Relaxed structures from a DFT study of interstitial H in amorphous In-Ga-Zn oxide (In:Ga:Zn = 1:3:2)

They can include metastable forms and reference structures, such as a clean host or a free molecule. Learned potentials proposed many of the starting structures, and made any amorphous part.

A periodic cell (Ga36HIn12O96Zn24, charge -1), relaxed in r2SCAN:
169
Lattice="12.9295 0 0 0 12.9295 0 0 0 12.9295" pbc="T T T"
O 10.386 4.841 0.027
Ga 4.094 6.529 0.047
Ga 1.097 7.832 0.017
O 1.792 11.508 0.121
O 6.854 1.943 0.525
O 2.134 2.211 0.626
Ga 3.919 2.014 0.686
O 0.325 6.298 0.699
O 5.407 7.622 0.745
In 8.555 3.351 0.824
O 4.679 10.527 0.764
O 5.873 5.125 0.886
O 4.252 0.214 0.985
In 11.248 6.254 1.195
Ga 7.134 6.497 1.197
O 3.165 5.612 1.381
Ga 11.001 9.839 1.379
O 1.532 8.787 1.56
O 0.248 0.737 1.651
Ga 1.348 10.644 1.685
O 7.254 12.206 1.75
O 10.345 12.588 1.657
Zn 1.334 5.249 2.038
O 10.75 8.064 2.038
O 12.436 10.851 1.983
Ga 6.925 1.099 2.147
O 8.304 5.025 2.06
O 9.297 10.05 2.145
O 4.431 2.961 2.209
Ga 4.616 4.772 2.166
Ga 1.33 2.075 2.268
In 5.01 11.716 2.508
Ga 8.916 11.772 2.502
O 8.474 1.997 2.568
O 7.396 7.725 2.572
Ga 11.94 12.754 2.608
O 2.678 11.384 2.805
O 0.668 3.645 2.857
O 11.123 5.211 2.991
Ga 9.073 8.363 3.077
Ga 2.156 8.048 3.17
O 3.915 8.379 3.421
O 5.687 0.718 3.498
Zn 5.639 7.614 3.504
Ga 9.245 4.991 3.629
O 5.187 5.642 3.635
O 2.323 1.326 3.7
O 1.405 6.456 3.691
O 11.292 1.369 3.771
Zn 4.109 1.985 3.867
Zn 11.95 3.517 3.907
Ga 9.45 1.557 4.099
Ga 1.875 12.492 4.051
O 9.442 6.793 4.241
O 5.477 10.671 4.212
O 0.026 12.402 4.203
O 9.151 12.47 4.167
O 1.571 9.353 4.344
O 9.921 3.506 4.601
Zn 11.398 6.463 4.552
O 8.945 9.375 4.683
In 3.62 9.899 4.892
Zn 7.002 9.835 5.115
O 7.856 4.912 5.243
In 5.8 4.603 5.251
O 6.399 7.955 5.328
Zn 6.284 1.197 5.385
O 8.117 1.743 5.424
H 2.125 3.631 5.409
O 12.532 5.065 5.38
Ga 1.312 5.793 5.416
Ga 12.134 0.692 5.454
O 4.919 2.743 5.463
O 2.812 11.837 5.513
Zn 7.99 6.903 5.587
Zn 0.383 8.908 5.682
O 2.519 4.429 5.792
O 11.631 7.977 5.776
Ga 9.442 11.776 5.886
O 12.551 2.466 5.982
Ga 10.02 8.853 6.107
Ga 8.542 3.374 6.182
O 10.521 0.296 6.339
O 7.723 11.199 6.341
O 1.19 7.117 6.743
O 3.76 8.851 6.655
O 10.555 10.5 6.701
O 0.451 0.089 6.763
Ga 11.716 3.974 6.788
O 5.09 5.538 6.924
Zn 5.153 7.564 6.863
Ga 1.633 11.649 6.922
O 5.843 0.487 7.139
O 8.953 7.73 7.085
Zn 3.868 3.775 7.227
O 0.692 10.1 7.18
O 10.801 5.541 7.346
O 9.993 3.129 7.369
O 7.174 3.445 7.519
Zn 3.948 0.523 7.714
In 0.772 1.933 7.812
In 12.314 6.816 7.791
Ga 6.982 12.055 7.757
Zn 9.944 1.246 7.905
O 2.882 2.175 7.865
Zn 2.407 8.323 7.883
O 0.139 4.024 8.128
O 2.769 12.026 8.313
Zn 6.379 5.043 8.414
O 6.251 7.776 8.424
In 11.912 10.499 8.387
O 8.456 12.859 8.495
Zn 6.384 2.013 8.578
Zn 9.612 4.705 8.587
Ga 8.065 7.604 8.67
O 11.79 8.476 8.915
O 6.008 11.144 9.028
O 4.752 4.02 9.095
O 8.096 5.802 9.244
O 3.3 6.975 9.23
O 4.775 0.982 9.533
O 2.318 9.389 9.562
Zn 6.259 9.29 9.676
O 10.41 1.148 9.798
O 12.835 6.204 9.85
Ga 0.438 4.445 9.914
Ga 3.676 5.331 9.891
O 8.197 8.896 9.946
O 10.58 11.046 9.866
Ga 2.112 11.207 9.86
O 0.298 11.468 9.867
Ga 9.445 12.444 10.031
In 12.721 0.922 10.165
In 3.196 2.263 10.221
O 2.254 4.178 10.182
Ga 5.086 12.206 10.19
O 7.231 1.946 10.303
O 10.044 4.083 10.357
Ga 12.019 7.716 10.608
Ga 3.368 8.285 10.553
Zn 9.018 2.372 10.686
O 1.854 0.885 10.982
O 3.576 11.518 10.977
O 12.709 3.216 11.132
O 4.985 8.973 11.088
O 10.4 7.272 11.32
In 8.961 5.685 11.358
Zn 11.942 10.973 11.414
O 4.601 5.614 11.452
Ga 6.266 1.478 11.759
Ga 11.12 3.579 11.839
O 0.058 8.732 11.771
O 5.936 12.601 11.767
O 8.882 12.616 11.756
In 9.022 8.861 11.856
O 4.664 2.54 11.956
O 7.735 4.101 11.954
Zn 5.86 4.29 12.017
O 12.153 12.907 11.963
O 2.75 7.568 12.162
O 10.63 10.04 12.546
O 9.989 2.265 12.551
O 7.331 9.869 12.59
O 8.13 7.054 12.691
Zn 7.457 11.75 12.675
Zn 10.432 0.351 12.777
Zn 1.056 0.492 12.77
Ga 5.651 9.209 12.819
Ga 3.605 11.758 12.813

A periodic cell (Ga36HIn12O96Zn24, charge -1), relaxed in HSE06:
169
Lattice="12.9295 0 0 0 12.9295 0 0 0 12.9295" pbc="T T T"
Ga 4.1 6.535 0.062
Ga 1.102 7.776 0.056
O 1.788 11.505 0.12
O 6.848 1.917 0.519
O 2.139 2.19 0.643
Ga 3.919 1.996 0.685
O 5.428 7.616 0.731
In 8.508 3.336 0.831
O 0.369 6.251 0.776
O 4.68 10.521 0.759
O 5.936 5.11 0.904
O 4.258 0.196 0.972
Ga 7.168 6.505 1.177
In 11.312 6.21 1.286
Ga 11 9.808 1.346
O 3.213 5.588 1.39
O 0.227 0.74 1.641
O 1.532 8.772 1.574
Ga 1.337 10.628 1.67
O 10.343 12.598 1.653
O 7.274 12.187 1.752
O 8.373 5.021 2.035
O 10.743 8.04 2.012
O 12.427 10.831 1.951
Ga 6.916 1.065 2.138
Zn 1.399 5.212 2.091
O 4.45 2.947 2.194
Ga 4.666 4.752 2.161
O 9.329 10.044 2.159
Ga 1.328 2.047 2.274
In 4.982 11.697 2.507
Ga 8.934 11.763 2.505
O 8.446 1.986 2.568
O 7.414 7.705 2.567
Ga 11.937 12.739 2.596
O 2.658 11.374 2.79
O 0.696 3.615 2.89
O 11.143 5.176 3.047
Ga 9.086 8.351 3.07
Ga 2.162 8.048 3.185
O 3.921 8.369 3.429
O 5.682 0.686 3.484
Zn 5.644 7.589 3.503
Ga 9.252 4.974 3.633
O 5.215 5.613 3.637
O 2.331 1.288 3.686
O 1.455 6.444 3.718
O 11.283 1.357 3.773
Zn 4.112 1.963 3.846
Zn 11.981 3.495 3.957
Ga 9.443 1.557 4.084
Ga 1.864 12.464 4.054
O 9.45 6.774 4.237
O 5.462 10.659 4.2
O 0.011 12.386 4.181
O 9.174 12.461 4.171
O 1.582 9.333 4.367
O 9.896 3.486 4.598
Zn 11.38 6.447 4.617
O 8.938 9.348 4.678
In 3.627 9.872 4.905
Zn 7.004 9.843 5.103
O 7.848 4.902 5.238
In 5.802 4.58 5.256
O 6.407 7.956 5.315
Ga 12.136 0.703 5.433
Zn 6.285 1.196 5.381
O 8.129 1.72 5.431
O 4.927 2.732 5.43
H 2.144 3.656 5.418
O 12.55 5.087 5.418
Ga 1.325 5.813 5.443
O 2.817 11.792 5.495
Zn 7.996 6.901 5.578
Zn 0.369 8.948 5.701
O 2.521 4.445 5.823
O 11.625 7.996 5.79
Ga 9.448 11.788 5.896
O 12.509 2.492 5.963
Ga 10.004 8.854 6.113
Ga 8.54 3.365 6.17
O 7.723 11.216 6.334
O 10.567 0.266 6.375
O 0.579 0.192 6.636
O 3.765 8.829 6.658
O 10.523 10.494 6.718
Ga 11.721 3.988 6.813
O 1.187 7.131 6.767
Zn 5.175 7.553 6.843
O 5.096 5.526 6.91
Ga 1.639 11.677 6.909
O 5.831 0.488 7.139
O 8.945 7.726 7.089
O 0.626 10.19 7.155
Zn 3.854 3.805 7.261
O 9.985 3.157 7.367
O 10.824 5.556 7.364
O 7.167 3.432 7.502
Zn 3.941 0.541 7.735
Ga 6.968 12.055 7.75
In 0.774 1.938 7.8
In 12.316 6.84 7.798
Zn 9.948 1.269 7.897
O 2.878 2.195 7.896
Zn 2.449 8.273 7.906
O 0.154 4.006 8.129
O 2.751 12.036 8.315
Zn 6.382 5.033 8.408
O 6.241 7.773 8.416
In 11.884 10.506 8.398
O 8.416 12.894 8.496
Zn 6.423 1.983 8.572
Zn 9.61 4.734 8.591
Ga 8.053 7.614 8.676
O 11.86 8.499 8.918
O 5.972 11.155 9.006
O 4.748 4.053 9.105
O 8.081 5.812 9.236
O 3.288 6.969 9.279
O 4.766 0.987 9.548
Zn 6.217 9.296 9.646
O 2.317 9.386 9.562
O 10.379 1.183 9.797
O 12.82 6.188 9.837
O 10.545 11.094 9.84
Ga 2.088 11.2 9.85
Ga 0.447 4.443 9.908
Ga 3.677 5.33 9.932
O 8.152 8.948 9.907
O 0.278 11.455 9.876
Ga 9.415 12.492 10.025
In 12.712 0.966 10.155
In 3.187 2.262 10.228
O 2.257 4.176 10.2
Ga 5.062 12.203 10.185
O 7.219 1.969 10.319
O 10.034 4.097 10.357
Ga 12.001 7.695 10.6
Ga 3.349 8.294 10.581
Zn 9.004 2.411 10.706
O 1.833 0.916 10.978
O 3.549 11.532 10.973
O 12.693 3.226 11.116
O 10.293 7.319 11.086
O 4.969 8.985 11.091
In 8.972 5.697 11.358
Zn 11.862 11.05 11.396
O 4.604 5.605 11.485
O 5.939 12.589 11.745
Ga 6.249 1.462 11.751
Ga 11.121 3.625 11.835
O 0.013 8.614 11.836
In 9.001 8.871 11.796
O 8.881 12.643 11.759
O 12.126 0.03 11.941
O 4.661 2.531 11.961
O 7.753 4.112 11.962
Zn 5.869 4.283 12.031
O 2.754 7.567 12.188
O 10.618 10.017 12.518
O 9.994 2.333 12.588
O 7.334 9.869 12.581
O 8.142 7.072 12.669
Zn 7.462 11.75 12.671
Zn 10.417 0.41 12.788
Zn 1.042 0.491 12.762
Ga 5.659 9.208 12.811
Ga 3.596 11.742 12.811
O 10.467 4.961 12.889
